Relaxed surfaces of La4Ir6O19 (I23)

Miller indices refer to the conventional cell with roughly a = 9.2 Å. A slab's termination, or an adsorbate's site, needn't be the most stable one. Unless it was free, the lattice is the bulk crystal's, which may come from another functional.

A (100) slab (12 Ir, 8 La and 38 O atoms), relaxed in RPBE with the first 16 atoms held:
58
Lattice="9.2584 0 0 0 9.2604 0 0 0 25.6116" pbc="T T F"
La 7.819 1.439 11.93
La 1.439 7.821 11.93
Ir 0 4.63 11.956
O 4.629 4.63 11.952
O 7.299 4.556 12.052
O 1.96 4.705 12.052
O 4.704 1.563 12.451
O 4.555 7.698 12.451
O 0.075 3.068 13.161
O 9.184 6.193 13.161
O 2.67 0.074 13.559
O 6.589 9.186 13.559
O 0 0 13.66
Ir 4.629 0 13.656
La 3.19 3.191 13.682
La 6.068 6.07 13.682
O 0.163 3.074 7.809
O 9.096 6.187 7.809
Ir 0 4.63 8.905
O 1.897 4.511 9.087
O 7.361 4.75 9.087
O 4.629 4.63 9.206
La 1.438 1.792 9.26
La 7.821 7.468 9.26
O 3.293 0.061 9.655
O 5.966 9.199 9.655
Ir 4.677 1.309 10.456
O 6.185 2.595 10.455
O 9.228 3.162 10.495
Ir 6.072 4.568 10.511
Ir 3.186 4.693 10.511
O 0.031 6.098 10.495
O 3.073 6.666 10.455
Ir 4.581 7.952 10.456
O 0 0 10.557
O 3.118 2.645 10.696
O 6.14 6.615 10.696
O 7.747 1.985 14.916
O 1.511 7.275 14.916
Ir 1.443 0.063 15.1
O 4.599 1.468 15.117
O 4.629 4.63 15.055
O 4.66 7.793 15.117
Ir 7.815 9.198 15.1
O 1.556 2.036 15.157
Ir 0.048 3.321 15.155
Ir 9.211 5.939 15.155
O 7.702 7.225 15.157
O 7.922 4.569 15.956
O 1.336 4.691 15.956
O 0 0 16.406
La 6.067 2.838 16.351
La 3.192 6.422 16.351
O 6.526 0.12 16.525
O 2.732 9.141 16.525
Ir 4.629 0 16.707
O 4.792 1.556 17.803
O 4.466 7.704 17.803

A (100) slab with Cl added as an adsorbate (1 Cl, 12 Ir, 8 La and 38 O atoms), relaxed in RPBE with the first 37 atoms held:
59
Lattice="9.2584 0 0 0 9.2604 0 0 0 25.6116" pbc="T T F"
O 0.163 3.074 6.559
O 9.096 6.187 6.559
Ir 0 4.63 7.655
O 1.897 4.511 7.837
O 7.361 4.75 7.837
La 1.438 1.792 8.01
O 4.629 4.63 7.956
La 7.821 7.468 8.01
O 3.293 0.061 8.405
O 5.966 9.199 8.405
Ir 4.677 1.309 9.206
O 6.185 2.595 9.205
O 9.228 3.162 9.245
O 0.031 6.098 9.245
O 3.073 6.666 9.205
Ir 4.581 7.952 9.206
O 0 0 9.307
Ir 6.072 4.568 9.261
Ir 3.186 4.693 9.261
O 3.118 2.645 9.446
O 6.14 6.615 9.446
La 7.819 1.439 10.68
Ir 0 4.63 10.706
O 4.629 4.63 10.702
La 1.439 7.821 10.68
O 7.299 4.556 10.802
O 1.96 4.705 10.802
O 4.704 1.563 11.201
O 4.555 7.698 11.201
O 0.075 3.068 11.911
O 9.184 6.193 11.911
O 2.67 0.074 12.309
O 6.589 9.186 12.309
O 0 0 12.41
Ir 4.629 0 12.406
La 3.19 3.191 12.432
La 6.068 6.07 12.432
O 1.565 7.338 13.666
O 7.724 1.966 13.753
Ir 0.038 3.239 13.835
Ir 1.476 0.075 13.867
O 4.615 1.471 13.869
O 1.56 2.024 13.93
O 1.53 4.644 13.869
O 4.65 4.617 13.86
Ir 0.024 6.07 13.904
O 7.724 7.258 13.915
O 4.637 7.801 13.879
Ir 7.79 9.208 13.87
O 7.832 4.608 14.056
O 0.006 0.016 15.126
La 5.998 2.897 15.084
La 3.155 6.353 15.109
O 6.509 0.09 15.282
O 2.752 9.218 15.284
Ir 4.632 9.244 15.488
Cl 0.388 6.005 16.299
O 4.809 1.561 16.56
O 4.456 7.695 16.556

A (100) slab with Cl added as an adsorbate (1 Cl, 12 Ir, 8 La and 38 O atoms), relaxed in RPBE with the first 37 atoms held:
59
Lattice="9.2584 0 0 0 9.2604 0 0 0 25.6116" pbc="T T F"
O 0.163 3.074 6.559
O 9.096 6.187 6.559
Ir 0 4.63 7.655
O 1.897 4.511 7.837
O 7.361 4.75 7.837
La 1.438 1.792 8.01
O 4.629 4.63 7.956
La 7.821 7.468 8.01
O 3.293 0.061 8.405
O 5.966 9.199 8.405
Ir 4.677 1.309 9.206
O 6.185 2.595 9.205
O 9.228 3.162 9.245
O 0.031 6.098 9.245
O 3.073 6.666 9.205
Ir 4.581 7.952 9.206
O 0 0 9.307
Ir 6.072 4.568 9.261
Ir 3.186 4.693 9.261
O 3.118 2.645 9.446
O 6.14 6.615 9.446
La 7.819 1.439 10.68
Ir 0 4.63 10.706
O 4.629 4.63 10.702
La 1.439 7.821 10.68
O 7.299 4.556 10.802
O 1.96 4.705 10.802
O 4.704 1.563 11.201
O 4.555 7.698 11.201
O 0.075 3.068 11.911
O 9.184 6.193 11.911
O 2.67 0.074 12.309
O 6.589 9.186 12.309
O 0 0 12.41
Ir 4.629 0 12.406
La 3.19 3.191 12.432
La 6.068 6.07 12.432
O 7.775 1.966 13.824
O 7.677 4.601 13.78
O 1.585 4.66 13.774
O 1.486 7.295 13.821
Ir 1.445 0.067 13.879
O 4.634 1.477 13.868
O 1.524 2.036 13.923
Ir 0.032 3.343 13.867
O 4.63 4.629 13.897
Ir 9.23 5.918 13.867
O 7.737 7.225 13.919
O 4.625 7.781 13.868
Ir 7.815 9.194 13.878
La 6.028 2.903 15.102
La 3.226 6.357 15.105
O 0.001 0 15.177
O 6.504 0.027 15.271
O 2.757 9.23 15.273
Ir 4.63 9.259 15.467
Cl 0.012 4.651 16.161
O 4.825 1.564 16.554
O 4.434 7.693 16.555

A (100) slab (12 Ir, 8 La and 38 O atoms), relaxed in RPBE with the first 37 atoms held:
58
Lattice="9.2584 0 0 0 9.2604 0 0 0 25.6116" pbc="T T F"
O 0.163 3.074 6.559
O 9.096 6.187 6.559
Ir 0 4.63 7.655
O 1.897 4.511 7.837
O 7.361 4.75 7.837
La 1.438 1.792 8.01
O 4.629 4.63 7.956
La 7.821 7.468 8.01
O 3.293 0.061 8.405
O 5.966 9.199 8.405
Ir 4.677 1.309 9.206
O 6.185 2.595 9.205
O 9.228 3.162 9.245
O 0.031 6.098 9.245
O 3.073 6.666 9.205
Ir 4.581 7.952 9.206
O 0 0 9.307
Ir 6.072 4.568 9.261
Ir 3.186 4.693 9.261
O 3.118 2.645 9.446
O 6.14 6.615 9.446
La 7.819 1.439 10.68
Ir 0 4.63 10.706
O 4.629 4.63 10.702
La 1.439 7.821 10.68
O 7.299 4.556 10.802
O 1.96 4.705 10.802
O 4.704 1.563 11.201
O 4.555 7.698 11.201
O 0.075 3.068 11.911
O 9.184 6.193 11.911
O 2.67 0.074 12.309
O 6.589 9.186 12.309
O 0 0 12.41
Ir 4.629 0 12.406
La 3.19 3.191 12.432
La 6.068 6.07 12.432
O 7.718 1.981 13.744
O 1.491 7.27 13.651
O 4.737 4.607 13.846
Ir 1.426 0.024 13.859
O 4.592 1.456 13.884
O 1.512 1.975 13.918
Ir 0.075 3.283 13.895
Ir 9.248 5.901 13.91
O 7.663 7.139 13.922
O 4.626 7.77 13.85
Ir 7.794 9.152 13.859
O 1.611 4.614 14.124
La 3.215 6.339 15.042
O 8.324 4.518 15.078
La 6.071 2.799 15.157
O 9.236 9.202 15.16
O 6.492 0.044 15.262
O 2.722 9.139 15.274
Ir 4.607 9.214 15.461
O 4.435 7.644 16.538
O 4.802 1.512 16.569
